Relaxed surfaces of Pd9Rh2Pt4Te30Cs2 (P-31m)

Miller indices refer to the conventional cell with roughly a = 7.0 Å, c = 29.4 Å. A slab's termination, or an adsorbate's site, needn't be the most stable one. Unless it was free, the lattice is the bulk crystal's, which may come from another functional.

A (0001) slab with OH added as an adsorbate (2 Cs, 1 H, 1 O, 9 Pd, 4 Pt, 2 Rh and 30 Te atoms), relaxed in RPBE with the first 25 atoms held:
49
Lattice="6.9953 0 0 -3.4976 6.0581 0 0 0 45.7977" pbc="T T F"
Cs 3.498 2.019 6.371
Te -1.113 1.99 9.186
Te 2.331 4.099 9.186
Te -1.218 6.027 9.186
Pt 3.498 2.019 10.545
Rh 0 0 10.604
Pt 0 4.039 10.583
Te 4.686 0.011 11.954
Te 1.164 1.994 11.954
Te 4.643 4.053 11.954
Te 2.326 0 14.799
Te -1.163 2.015 14.799
Te 2.334 4.044 14.799
Pd 0 0 16.208
Pd 3.498 2.019 16.201
Pd 0 4.039 16.202
Te 4.662 0 17.635
Te 1.167 2.021 17.635
Te -2.331 4.038 17.635
Te 2.333 0 20.219
Te -1.166 2.02 20.219
Te 2.331 4.038 20.219
Pd 0 0 21.649
Pd 3.498 2.019 21.649
Pd 0 4.039 21.649
Te 4.662 0.001 23.078
Te 1.164 2.019 23.088
Te -2.331 4.036 23.078
Te 2.334 0.018 25.666
Te -1.16 2.034 25.661
Te 2.333 4.05 25.67
Pd 0.003 0.016 27.095
Pd 3.498 2.032 27.096
Pd 0.002 4.049 27.096
Te 4.666 0.014 28.49
Te 1.162 2.028 28.515
Te -2.331 4.05 28.489
Te 2.319 0.044 31.309
Te -1.102 2.026 31.295
Te 2.366 4.093 31.316
Rh 0.026 0.038 32.669
Pt 3.519 2.05 32.655
Pt 0.024 4.067 32.666
Te 4.712 0.035 34.046
Te -2.333 4.088 34.043
Te 1.182 2.024 34.079
H 0.014 0.776 36.854
O 0.404 1.617 37.141
Cs -0.169 4.192 37.499

A (0001) slab with O2H added as an adsorbate (2 Cs, 1 H, 2 O, 9 Pd, 4 Pt, 2 Rh and 30 Te atoms), relaxed in RPBE with the first 25 atoms held:
50
Lattice="6.9953 0 0 -3.4976 6.0581 0 0 0 45.7977" pbc="T T F"
Cs 3.498 2.019 6.371
Te -1.113 1.99 9.186
Te 2.331 4.099 9.186
Te -1.218 6.027 9.186
Pt 3.498 2.019 10.545
Rh 0 0 10.604
Pt 0 4.039 10.583
Te 4.686 0.011 11.954
Te 1.164 1.994 11.954
Te 4.643 4.053 11.954
Te 2.326 0 14.799
Te -1.163 2.015 14.799
Te 2.334 4.044 14.799
Pd 0 0 16.208
Pd 3.498 2.019 16.201
Pd 0 4.039 16.202
Te 4.662 0 17.635
Te 1.167 2.021 17.635
Te -2.331 4.038 17.635
Te 2.333 0 20.219
Te -1.166 2.02 20.219
Te 2.331 4.038 20.219
Pd 0 0 21.649
Pd 3.498 2.019 21.649
Pd 0 4.039 21.649
Te 1.167 2.018 23.081
Te -2.33 4.036 23.081
Te 1.165 6.057 23.082
Te 2.32 0.043 25.665
Te -1.177 2.06 25.661
Te 2.318 4.079 25.667
Pd -0.012 0.038 27.095
Pd 3.49 2.057 27.096
Pd -0.014 4.076 27.097
Te 4.654 0.032 28.498
Te 1.157 2.054 28.494
Te -2.345 4.077 28.499
Te 2.277 0.1 31.303
Te -1.179 2.088 31.302
Te 2.321 4.159 31.304
Rh -0.028 0.092 32.654
Pt 3.475 2.111 32.668
Pt -0.024 4.136 32.661
Te 1.127 2.089 34.05
Te 4.665 0.09 34.059
Te -2.369 4.159 34.051
H 4.093 4.687 36.963
O 3.655 4.861 37.824
Cs 1.158 3.149 38.273
O 3.962 3.639 38.577

A (0001) slab with O2H added as an adsorbate (2 Cs, 1 H, 2 O, 9 Pd, 4 Pt, 2 Rh and 30 Te atoms), relaxed in RPBE with the first 25 atoms held:
50
Lattice="6.9953 0 0 -3.4976 6.0581 0 0 0 45.7977" pbc="T T F"
Cs 3.498 2.019 6.371
Te -1.113 1.99 9.186
Te 2.331 4.099 9.186
Te -1.218 6.027 9.186
Pt 3.498 2.019 10.545
Rh 0 0 10.604
Pt 0 4.039 10.583
Te 4.686 0.011 11.954
Te 1.164 1.994 11.954
Te 4.643 4.053 11.954
Te 2.326 0 14.799
Te -1.163 2.015 14.799
Te 2.334 4.044 14.799
Pd 0 0 16.208
Pd 3.498 2.019 16.201
Pd 0 4.039 16.202
Te 4.662 0 17.635
Te 1.167 2.021 17.635
Te -2.331 4.038 17.635
Te 2.333 0 20.219
Te -1.166 2.02 20.219
Te 2.331 4.038 20.219
Pd 0 0 21.649
Pd 3.498 2.019 21.649
Pd 0 4.039 21.649
Te 4.663 0 23.082
Te 1.166 2.02 23.081
Te -2.331 4.038 23.082
Te -1.165 2.018 25.66
Te 2.333 4.037 25.661
Te -1.164 6.056 25.662
Pd 3.5 2.018 27.093
Pd 0.001 4.037 27.093
Pd -3.496 6.056 27.092
Te 1.167 2.016 28.493
Te -2.331 4.038 28.494
Te 1.169 6.057 28.494
Te 2.303 0.004 31.316
Te -1.151 1.994 31.314
Te 2.353 4.068 31.316
Rh 0.002 0.001 32.668
Pt 3.5 2.022 32.679
Pt 0.003 4.041 32.669
Te 1.155 2.001 34.069
Te -2.338 4.066 34.065
Te 1.192 6.057 34.065
H -3.302 5.817 37.045
O 3.234 5.913 37.902
Cs 0.831 3.996 38.205
O 3.58 4.65 38.569

A (0001) slab (2 Cs, 9 Pd, 4 Pt, 2 Rh and 30 Te atoms), relaxed in RPBE with the first 25 atoms held:
47
Lattice="6.9953 0 0 -3.4976 6.0581 0 0 0 45.7977" pbc="T T F"
Cs 3.498 2.019 6.371
Te -1.113 1.99 9.186
Te 2.331 4.099 9.186
Te -1.218 6.027 9.186
Pt 3.498 2.019 10.545
Rh 0 0 10.604
Pt 0 4.039 10.583
Te 4.686 0.011 11.954
Te 1.164 1.994 11.954
Te 4.643 4.053 11.954
Te 2.326 0 14.799
Te -1.163 2.015 14.799
Te 2.334 4.044 14.799
Pd 0 0 16.208
Pd 3.498 2.019 16.201
Pd 0 4.039 16.202
Te 4.662 0 17.635
Te 1.167 2.021 17.635
Te -2.331 4.038 17.635
Te 2.333 0 20.219
Te -1.166 2.02 20.219
Te 2.331 4.038 20.219
Pd 0 0 21.649
Pd 3.498 2.019 21.649
Pd 0 4.039 21.649
Te 4.662 0 23.084
Te 1.166 2.02 23.084
Te 4.663 4.038 23.085
Te -1.143 2.014 25.659
Te 2.355 4.031 25.658
Te -1.141 6.052 25.658
Pd 3.52 2.014 27.095
Pd 0.022 4.033 27.095
Pd -3.476 6.052 27.088
Te 1.184 2.009 28.497
Te -2.314 4.038 28.497
Te 1.193 6.053 28.497
Te -1.088 1.992 31.378
Te 2.39 4.048 31.378
Te -1.131 6.032 31.379
Pt 3.554 2.005 32.748
Rh -3.441 6.043 32.724
Pt 0.057 4.024 32.786
Te 4.773 0.017 34.147
Te 1.222 1.943 34.147
Te -2.33 4.055 34.148
Cs 0.059 4.024 36.962
